Relaxed surfaces of Ag5Pt2H4 (I4/mmm)

Miller indices refer to the conventional cell with roughly a = 4.0 Å, c = 33.7 Å. A slab's termination, or an adsorbate's site, needn't be the most stable one. Unless it was free, the lattice is the bulk crystal's, which may come from another functional.

A (001) slab (10 Ag, 8 H and 4 Pt atoms), relaxed in r2SCAN+D4:
22
Lattice="4.1886 0 0 0 4.1886 0 0 0 27.945" pbc="T T F"
H 0.949 0.949 7.181
H 3.239 0.949 7.181
H 0.949 3.239 7.181
H 3.239 3.239 7.181
Pt 0 0 8.067
Ag 2.094 2.094 8.279
Ag 2.094 0 10.177
Ag 0 2.094 10.177
Pt 0 0 12.051
Ag 2.094 2.094 12.084
Ag 2.094 0 13.972
Ag 0 2.094 13.972
Pt 0 0 15.894
Ag 2.094 2.094 15.861
Ag 2.094 0 17.768
Ag 0 2.094 17.768
Ag 2.094 2.094 19.666
Pt 0 0 19.878
H 0.949 0.949 20.764
H 3.239 0.949 20.764
H 0.949 3.239 20.764
H 3.239 3.239 20.764
